Relaxed structures from a DFT study of Si2Cl6 adsorbed on hydroxylated anatase TiO2(001), with 4.7 terminal OH per nm²

They can include metastable forms and reference structures, such as a clean host or a free molecule. Learned potentials proposed many of the starting structures, and made any amorphous part.

A slab (Cl6H12O78Si2Ti36), relaxed in r2SCAN+rVV10 with the first 63 atoms held:
134
Lattice="11.3252 0 0 0 11.3252 0 0 0 33" pbc="T T F"
H 8.209 0.358 5
H 1.219 0.565 5.51
H 5.074 3.08 5.616
O 7.602 0.597 5.709
H 11.316 2.146 5.725
O 0.296 0.587 5.818
O 3.492 0.589 5.821
H 3.692 1.567 5.768
H 7.426 2.144 5.76
O 11.254 3.138 5.788
O 4.137 3.077 5.883
O 7.269 3.125 5.881
O 0.017 5.879 6.621
O 3.733 5.895 6.627
O 7.56 5.909 6.598
O 11.28 9.149 6.622
O 3.805 9.166 6.598
O 7.571 9.197 6.658
Ti 11.31 4.165 7.205
Ti 3.755 10.856 7.22
Ti 7.536 10.867 7.233
Ti 3.772 4.221 7.28
Ti 7.527 4.213 7.252
Ti 11.322 10.812 7.269
Ti -0.001 7.499 7.414
Ti 3.772 7.538 7.405
Ti 7.549 7.511 7.417
O 9.453 11.131 7.65
O 5.666 11.151 7.643
O 1.909 3.917 7.657
O 9.411 4.004 7.693
O 5.644 4.198 7.778
O 5.663 7.532 7.775
O 9.434 7.519 7.785
O 1.884 7.566 7.78
O 1.871 10.9 7.752
O 3.765 3.738 9.233
O 7.541 3.722 9.218
O 11.323 3.737 9.187
O 7.551 11.246 9.197
O 11.315 11.25 9.237
O 3.781 11.277 9.204
O 3.774 7.502 9.328
O 7.546 7.479 9.333
O 11.324 7.494 9.337
Ti 1.874 3.714 9.639
Ti 9.431 3.734 9.633
Ti 5.655 11.305 9.639
Ti 9.438 11.298 9.65
Ti 5.659 3.75 9.663
Ti 1.887 7.501 9.727
Ti 5.658 7.518 9.728
Ti 9.437 7.51 9.728
Ti 1.89 11.271 9.658
O 1.877 1.839 10.058
O 5.665 1.846 10.059
O 9.434 1.844 10.06
O 1.883 5.615 10.093
O 5.657 5.631 10.125
O 9.435 5.617 10.103
O 1.894 9.389 10.119
O 5.66 9.404 10.093
O 9.427 9.398 10.096
O 5.666 11.278 11.607
O 1.907 3.74 11.661
O 5.657 3.732 11.694
O 9.383 3.747 11.659
O 1.911 7.497 11.676
O 5.651 7.521 11.699
O 9.415 7.502 11.674
O 1.853 11.284 11.664
O 9.463 11.286 11.659
Ti 1.867 9.413 12.047
Ti 5.673 9.416 12.043
Ti 9.473 9.414 12.044
Ti 5.652 1.828 12.078
Ti 1.863 1.863 12.098
Ti 9.447 1.881 12.085
Ti 1.922 5.61 12.092
Ti 5.651 5.591 12.119
Ti 9.368 5.611 12.092
O 11.308 1.917 12.434
O 0.005 9.322 12.443
O 3.775 9.447 12.446
O 3.771 1.824 12.499
O 7.543 1.8 12.479
O 11.312 5.597 12.522
O 7.572 9.407 12.453
O 3.763 5.626 12.553
O 7.526 5.63 12.562
O 5.664 1.47 13.978
O 1.891 1.742 14.04
O 9.48 9.229 14.023
O 1.873 9.291 14.001
O 5.673 9.438 14
O 9.392 1.897 14.068
O 5.628 5.785 14.095
O 1.862 5.919 14.069
O 9.443 5.862 14.058
Ti 3.78 9.426 14.347
Ti 7.552 1.432 14.443
Ti 11.299 5.697 14.403
Ti 7.577 9.376 14.356
Ti 0.017 9.463 14.414
Ti 3.77 1.431 14.477
Ti 11.305 1.701 14.506
Ti 3.772 6.082 14.532
O 11.222 11.224 14.486
Ti 7.523 6.039 14.566
O 0.142 3.832 14.711
O 7.663 11.075 15.027
O 3.806 7.745 15.118
O 3.699 11.056 15.11
O 7.502 7.738 15.154
O 0.01 7.544 15.328
H 0.296 3.719 15.667
O 4.005 2.497 15.873
O 7.173 2.493 15.908
H 3.843 3.47 16.021
H 7.516 4.025 16.048
O 3.655 5.036 16.042
O 7.587 5.021 15.985
H 6.237 2.474 16.174
O 0.034 1.884 16.325
H 3.194 5.41 16.808
Cl 0.606 9.813 16.829
H 0.061 1.147 16.944
Cl 10.818 5.386 16.98
Si 0.072 7.537 16.983
Cl 8.57 9.738 17.661
Cl 1.895 7.173 17.911
Si 9.68 8.212 18.457
Cl 8.398 6.73 18.98
Cl 10.613 8.909 20.131

A slab (Cl6H12O78Si2Ti36), relaxed in r2SCAN+rVV10 with the first 63 atoms held:
134
Lattice="11.3252 0 0 0 11.3252 0 0 0 33" pbc="T T F"
H 8.209 0.358 5
H 1.219 0.565 5.51
H 5.074 3.08 5.616
O 7.602 0.597 5.709
H 11.316 2.146 5.725
O 0.296 0.587 5.818
O 3.492 0.589 5.821
H 3.692 1.567 5.768
H 7.426 2.144 5.76
O 11.254 3.138 5.788
O 4.137 3.077 5.883
O 7.269 3.125 5.881
O 0.017 5.879 6.621
O 3.733 5.895 6.627
O 7.56 5.909 6.598
O 11.28 9.149 6.622
O 3.805 9.166 6.598
O 7.571 9.197 6.658
Ti 11.31 4.165 7.205
Ti 3.755 10.856 7.22
Ti 7.536 10.867 7.233
Ti 3.772 4.221 7.28
Ti 7.527 4.213 7.252
Ti 11.322 10.812 7.269
Ti -0.001 7.499 7.414
Ti 3.772 7.538 7.405
Ti 7.549 7.511 7.417
O 9.453 11.131 7.65
O 5.666 11.151 7.643
O 1.909 3.917 7.657
O 9.411 4.004 7.693
O 5.644 4.198 7.778
O 5.663 7.532 7.775
O 9.434 7.519 7.785
O 1.884 7.566 7.78
O 1.871 10.9 7.752
O 3.765 3.738 9.233
O 7.541 3.722 9.218
O 11.323 3.737 9.187
O 7.551 11.246 9.197
O 11.315 11.25 9.237
O 3.781 11.277 9.204
O 3.774 7.502 9.328
O 7.546 7.479 9.333
O 11.324 7.494 9.337
Ti 1.874 3.714 9.639
Ti 9.431 3.734 9.633
Ti 5.655 11.305 9.639
Ti 9.438 11.298 9.65
Ti 5.659 3.75 9.663
Ti 1.887 7.501 9.727
Ti 5.658 7.518 9.728
Ti 9.437 7.51 9.728
Ti 1.89 11.271 9.658
O 1.877 1.839 10.058
O 5.665 1.846 10.059
O 9.434 1.844 10.06
O 1.883 5.615 10.093
O 5.657 5.631 10.125
O 9.435 5.617 10.103
O 1.894 9.389 10.119
O 5.66 9.404 10.093
O 9.427 9.398 10.096
O 5.613 11.294 11.602
O 9.481 11.295 11.621
O 1.887 3.721 11.672
O 5.64 3.71 11.687
O 9.454 3.71 11.656
O 1.869 7.52 11.674
O 5.671 7.528 11.71
O 9.401 7.515 11.71
O 1.883 11.288 11.655
Ti 5.667 9.414 12.041
Ti 9.381 9.414 12.042
Ti 5.637 1.824 12.071
Ti 1.901 1.858 12.091
Ti 9.491 1.85 12.055
Ti 1.872 5.615 12.096
Ti 5.672 5.589 12.122
Ti 9.398 5.581 12.11
Ti 1.871 9.407 12.053
O 7.531 9.504 12.43
O 0.017 1.816 12.519
O 3.783 1.826 12.532
O 7.578 1.767 12.468
O 7.536 5.569 12.467
O 11.312 5.623 12.521
O 3.765 5.66 12.512
O 3.761 9.414 12.456
O 11.292 9.386 12.456
O 5.709 1.504 14.016
O 1.881 5.991 13.998
O 1.857 9.42 14.018
O 5.67 9.57 13.999
O 9.381 9.568 14.021
O 1.897 1.709 14.063
O 9.444 1.754 14.05
O 9.441 5.561 14.089
O 5.605 5.673 14.122
Ti 11.284 9.412 14.343
Ti 7.586 1.774 14.377
Ti 7.517 9.329 14.41
Ti 3.762 9.458 14.363
Ti 3.799 1.444 14.519
Ti 0.042 1.459 14.512
O 7.2 3.638 14.538
Ti 11.319 6.026 14.492
Ti 3.768 6.101 14.473
O 7.564 7.578 14.463
Ti 7.579 5.756 14.569
H 6.294 3.675 14.886
O 11.202 7.744 15.034
O 3.84 7.786 15.081
O 11.311 11.131 15.085
O 3.72 11.085 15.169
O 7.579 11.292 15.303
O 3.961 2.579 15.843
O 0.268 5.042 15.947
O 3.398 5.044 15.948
O 0.016 2.49 16.031
H 3.749 3.556 15.965
H 0.146 4.058 16.064
H 2.46 5.072 16.213
O 7.607 5.595 16.354
H 11.003 2.115 16.859
Cl 8.066 2.199 16.867
H 7.683 4.831 16.935
Cl 7.12 9.039 16.855
Si 7.515 11.282 16.957
Cl 10.492 9.263 17.688
Cl 5.741 0.353 17.892
Si 9.3 10.757 18.411
Cl 10.551 0.998 18.884
Cl 8.456 10.123 20.151

A slab (Cl6H12O78Si2Ti36), relaxed in r2SCAN+rVV10 with the first 63 atoms held:
134
Lattice="11.3252 0 0 0 11.3252 0 0 0 33" pbc="T T F"
H 8.209 0.358 5
H 1.219 0.565 5.51
H 5.074 3.08 5.616
O 7.602 0.597 5.709
H 11.316 2.146 5.725
O 0.296 0.587 5.818
O 3.492 0.589 5.821
H 3.692 1.567 5.768
H 7.426 2.144 5.76
O 11.254 3.138 5.788
O 4.137 3.077 5.883
O 7.269 3.125 5.881
O 0.017 5.879 6.621
O 3.733 5.895 6.627
O 7.56 5.909 6.598
O 11.28 9.149 6.622
O 3.805 9.166 6.598
O 7.571 9.197 6.658
Ti 11.31 4.165 7.205
Ti 3.755 10.856 7.22
Ti 7.536 10.867 7.233
Ti 3.772 4.221 7.28
Ti 7.527 4.213 7.252
Ti 11.322 10.812 7.269
Ti -0.001 7.499 7.414
Ti 3.772 7.538 7.405
Ti 7.549 7.511 7.417
O 9.453 11.131 7.65
O 5.666 11.151 7.643
O 1.909 3.917 7.657
O 9.411 4.004 7.693
O 5.644 4.198 7.778
O 5.663 7.532 7.775
O 9.434 7.519 7.785
O 1.884 7.566 7.78
O 1.871 10.9 7.752
O 3.765 3.738 9.233
O 7.541 3.722 9.218
O 11.323 3.737 9.187
O 7.551 11.246 9.197
O 11.315 11.25 9.237
O 3.781 11.277 9.204
O 3.774 7.502 9.328
O 7.546 7.479 9.333
O 11.324 7.494 9.337
Ti 1.874 3.714 9.639
Ti 9.431 3.734 9.633
Ti 5.655 11.305 9.639
Ti 9.438 11.298 9.65
Ti 5.659 3.75 9.663
Ti 1.887 7.501 9.727
Ti 5.658 7.518 9.728
Ti 9.437 7.51 9.728
Ti 1.89 11.271 9.658
O 1.877 1.839 10.058
O 5.665 1.846 10.059
O 9.434 1.844 10.06
O 1.883 5.615 10.093
O 5.657 5.631 10.125
O 9.435 5.617 10.103
O 1.894 9.389 10.119
O 5.66 9.404 10.093
O 9.427 9.398 10.096
O 5.613 11.294 11.602
O 9.481 11.295 11.621
O 1.887 3.721 11.672
O 5.639 3.71 11.687
O 9.455 3.71 11.656
O 1.87 7.52 11.674
O 5.672 7.528 11.71
O 9.401 7.515 11.71
O 1.883 11.288 11.655
Ti 5.667 9.414 12.041
Ti 9.381 9.414 12.042
Ti 5.638 1.824 12.071
Ti 1.901 1.858 12.091
Ti 9.492 1.851 12.055
Ti 1.872 5.615 12.096
Ti 5.672 5.589 12.122
Ti 9.398 5.581 12.11
Ti 1.871 9.407 12.053
O 7.531 9.504 12.43
O 0.018 1.816 12.519
O 3.783 1.826 12.532
O 7.578 1.768 12.468
O 7.536 5.567 12.467
O 11.312 5.623 12.52
O 3.765 5.66 12.513
O 3.761 9.414 12.456
O 11.292 9.385 12.456
O 5.71 1.501 14.015
O 9.444 1.753 14.05
O 1.881 5.99 13.998
O 1.857 9.421 14.018
O 5.67 9.569 13.999
O 9.381 9.567 14.021
O 1.897 1.709 14.063
O 9.441 5.56 14.088
O 5.605 5.674 14.123
Ti 11.284 9.411 14.343
Ti 7.585 1.773 14.377
Ti 7.517 9.328 14.411
Ti 3.762 9.458 14.363
Ti 3.8 1.444 14.519
Ti 0.042 1.459 14.512
O 7.198 3.636 14.545
Ti 11.319 6.025 14.492
Ti 3.768 6.1 14.474
O 7.565 7.577 14.461
Ti 7.58 5.756 14.569
H 6.296 3.673 14.903
O 11.203 7.743 15.033
O 3.839 7.785 15.081
O 11.31 11.131 15.085
O 3.72 11.085 15.17
O 7.581 11.292 15.303
O 3.964 2.58 15.841
O 0.269 5.04 15.947
O 3.394 5.043 15.949
O 0.016 2.488 16.031
H 3.748 3.556 15.964
H 0.145 4.057 16.063
H 2.455 5.072 16.21
O 7.611 5.598 16.355
H 10.997 2.113 16.856
Cl 8.074 2.199 16.867
H 7.693 4.835 16.936
Cl 7.124 9.037 16.855
Si 7.52 11.282 16.957
Cl 10.498 9.261 17.682
Cl 5.747 0.353 17.894
Si 9.305 10.754 18.41
Cl 10.556 0.994 18.884
Cl 8.464 10.115 20.148

A slab (Cl6H12O78Si2Ti36), relaxed in r2SCAN+rVV10 with the first 63 atoms held:
134
Lattice="11.3252 0 0 0 11.3252 0 0 0 33" pbc="T T F"
H 8.209 0.358 5
H 1.219 0.565 5.51
H 5.074 3.08 5.616
O 7.602 0.597 5.709
H 11.316 2.146 5.725
O 0.296 0.587 5.818
O 3.492 0.589 5.821
H 3.692 1.567 5.768
H 7.426 2.144 5.76
O 11.254 3.138 5.788
O 4.137 3.077 5.883
O 7.269 3.125 5.881
O 0.017 5.879 6.621
O 3.733 5.895 6.627
O 7.56 5.909 6.598
O 11.28 9.149 6.622
O 3.805 9.166 6.598
O 7.571 9.197 6.658
Ti 11.31 4.165 7.205
Ti 3.755 10.856 7.22
Ti 7.536 10.867 7.233
Ti 3.772 4.221 7.28
Ti 7.527 4.213 7.252
Ti 11.322 10.812 7.269
Ti -0.001 7.499 7.414
Ti 3.772 7.538 7.405
Ti 7.549 7.511 7.417
O 9.453 11.131 7.65
O 5.666 11.151 7.643
O 1.909 3.917 7.657
O 9.411 4.004 7.693
O 5.644 4.198 7.778
O 5.663 7.532 7.775
O 9.434 7.519 7.785
O 1.884 7.566 7.78
O 1.871 10.9 7.752
O 3.765 3.738 9.233
O 7.541 3.722 9.218
O 11.323 3.737 9.187
O 7.551 11.246 9.197
O 11.315 11.25 9.237
O 3.781 11.277 9.204
O 3.774 7.502 9.328
O 7.546 7.479 9.333
O 11.324 7.494 9.337
Ti 1.874 3.714 9.639
Ti 9.431 3.734 9.633
Ti 5.655 11.305 9.639
Ti 9.438 11.298 9.65
Ti 5.659 3.75 9.663
Ti 1.887 7.501 9.727
Ti 5.658 7.518 9.728
Ti 9.437 7.51 9.728
Ti 1.89 11.271 9.658
O 1.877 1.839 10.058
O 5.665 1.846 10.059
O 9.434 1.844 10.06
O 1.883 5.615 10.093
O 5.657 5.631 10.125
O 9.435 5.617 10.103
O 1.894 9.389 10.119
O 5.66 9.404 10.093
O 9.427 9.398 10.096
O 1.898 11.294 11.633
O 5.661 11.294 11.628
O 9.415 11.299 11.621
O 1.918 3.703 11.663
O 5.649 3.723 11.689
O 9.38 3.71 11.661
O 1.858 7.515 11.698
O 5.666 7.53 11.694
O 9.461 7.519 11.709
Ti 1.868 9.399 12.048
Ti 5.668 9.412 12.042
Ti 9.475 9.414 12.043
Ti 1.924 1.828 12.085
Ti 5.646 1.847 12.093
Ti 9.362 1.85 12.07
Ti 1.87 5.58 12.093
Ti 5.656 5.602 12.114
Ti 9.439 5.581 12.112
O 11.319 5.535 12.433
O 3.773 9.426 12.446
O 3.763 1.827 12.543
O 7.527 1.821 12.52
O 11.301 1.859 12.511
O 7.53 5.643 12.54
O 3.78 5.664 12.504
O 7.572 9.406 12.45
O 0.004 9.492 12.452
O 1.847 1.548 14.047
O 5.658 1.619 14.04
O 9.416 1.645 14.045
O 1.896 5.778 14.017
O 5.677 9.433 13.997
O 1.87 9.526 14.007
O 9.473 9.579 14.027
O 9.437 5.625 14.061
O 5.627 5.769 14.1
Ti 7.576 9.4 14.345
Ti 11.295 1.791 14.384
Ti 0.017 9.355 14.42
Ti 3.779 9.443 14.353
Ti 3.764 1.424 14.541
Ti 7.51 1.408 14.527
Ti 0.001 5.796 14.486
Ti 7.553 5.99 14.525
Ti 3.773 6.07 14.48
O 11.224 7.597 14.519
O 0.154 3.649 14.702
O 7.609 7.728 15.02
O 3.729 7.757 15.059
O 7.539 11.087 15.14
O 3.803 11.056 15.175
O 11.307 11.283 15.323
H 0.253 3.759 15.666
O 3.763 2.506 15.909
O 7.502 2.445 16.033
H 3.755 3.502 16.017
O 7.529 5.035 15.997
O 3.574 5.054 16.015
H 7.506 4.051 16.121
O 0.237 5.578 16.317
H 2.729 5.198 16.468
H 7.749 2.036 16.877
H 0.063 6.307 16.923
Cl 0.576 9.031 16.854
Cl 10.674 2.117 16.954
Si 0.027 11.3 16.979
Cl 8.522 9.044 17.63
Cl 1.795 0.409 17.91
Si 9.599 10.603 18.4
Cl 8.227 0.737 18.869
Cl 10.458 10.003 20.146

A slab (Cl6H12O78Si2Ti36), relaxed in r2SCAN+rVV10 with the first 63 atoms held:
134
Lattice="11.3252 0 0 0 11.3252 0 0 0 33" pbc="T T F"
H 8.209 0.358 5
H 1.219 0.565 5.51
H 5.074 3.08 5.616
O 7.602 0.597 5.709
H 11.316 2.146 5.725
O 0.296 0.587 5.818
O 3.492 0.589 5.821
H 3.692 1.567 5.768
H 7.426 2.144 5.76
O 11.254 3.138 5.788
O 4.137 3.077 5.883
O 7.269 3.125 5.881
O 0.017 5.879 6.621
O 3.733 5.895 6.627
O 7.56 5.909 6.598
O 11.28 9.149 6.622
O 3.805 9.166 6.598
O 7.571 9.197 6.658
Ti 11.31 4.165 7.205
Ti 3.755 10.856 7.22
Ti 7.536 10.867 7.233
Ti 3.772 4.221 7.28
Ti 7.527 4.213 7.252
Ti 11.322 10.812 7.269
Ti -0.001 7.499 7.414
Ti 3.772 7.538 7.405
Ti 7.549 7.511 7.417
O 9.453 11.131 7.65
O 5.666 11.151 7.643
O 1.909 3.917 7.657
O 9.411 4.004 7.693
O 5.644 4.198 7.778
O 5.663 7.532 7.775
O 9.434 7.519 7.785
O 1.884 7.566 7.78
O 1.871 10.9 7.752
O 3.765 3.738 9.233
O 7.541 3.722 9.218
O 11.323 3.737 9.187
O 7.551 11.246 9.197
O 11.315 11.25 9.237
O 3.781 11.277 9.204
O 3.774 7.502 9.328
O 7.546 7.479 9.333
O 11.324 7.494 9.337
Ti 1.874 3.714 9.639
Ti 9.431 3.734 9.633
Ti 5.655 11.305 9.639
Ti 9.438 11.298 9.65
Ti 5.659 3.75 9.663
Ti 1.887 7.501 9.727
Ti 5.658 7.518 9.728
Ti 9.437 7.51 9.728
Ti 1.89 11.271 9.658
O 1.877 1.839 10.058
O 5.665 1.846 10.059
O 9.434 1.844 10.06
O 1.883 5.615 10.093
O 5.657 5.631 10.125
O 9.435 5.617 10.103
O 1.894 9.389 10.119
O 5.66 9.404 10.093
O 9.427 9.398 10.096
O 5.643 11.287 11.608
O 9.432 11.295 11.633
O 1.871 3.72 11.672
O 5.665 3.722 11.693
O 9.425 3.722 11.679
O 1.877 7.513 11.673
O 5.655 7.517 11.699
O 9.433 7.509 11.691
O 1.885 11.294 11.653
Ti 1.881 9.412 12.04
Ti 5.652 9.409 12.033
Ti 9.427 9.413 12.03
Ti 5.651 1.83 12.082
Ti 1.886 1.857 12.105
Ti 9.424 1.86 12.095
Ti 1.878 5.608 12.094
Ti 5.665 5.589 12.124
Ti 9.431 5.596 12.125
O 3.766 9.412 12.44
O 7.541 9.409 12.425
O 11.318 9.403 12.434
O 3.762 1.845 12.533
O 7.547 1.813 12.508
O 11.312 1.808 12.548
O 3.776 5.616 12.527
O 11.321 5.59 12.534
O 7.539 5.621 12.573
O 5.665 1.45 13.981
O 1.893 6.023 13.988
O 1.875 9.441 13.995
O 5.656 9.468 13.982
O 9.43 9.451 13.975
O 1.881 1.692 14.085
O 9.407 1.682 14.085
O 5.63 5.782 14.116
O 9.45 5.845 14.069
Ti 7.542 9.406 14.347
Ti 11.315 9.422 14.349
Ti 3.768 9.436 14.36
Ti 3.786 1.422 14.518
Ti 7.538 1.386 14.48
Ti 11.324 1.436 14.509
Ti 0.008 6.088 14.502
Ti 3.769 6.097 14.48
Ti 7.555 6.05 14.558
O 3.801 7.776 15.112
O 7.533 7.77 15.116
O 11.293 7.791 15.103
O 7.572 11.054 15.145
O 11.299 11.106 15.141
O 3.742 11.065 15.166
O 4.053 2.501 15.903
O 7.202 2.509 15.901
O 3.411 4.982 15.909
O 0.252 5.071 15.932
O 11.282 2.544 15.979
H 3.842 3.478 15.971
H 0.103 4.086 16.021
O 7.612 5.059 16.005
H 7.55 4.068 16.057
H 6.266 2.507 16.173
H 2.473 4.992 16.173
H 10.906 2.184 16.795
Cl 1.837 9.001 17.483
Cl 9.416 9.005 17.497
Cl 1.886 0.941 18.068
Cl 9.353 0.942 18.088
Si 1.157 10.481 18.704
Si 10.121 10.472 18.712
Cl 1.814 10.125 20.594
Cl 9.457 10.144 20.604
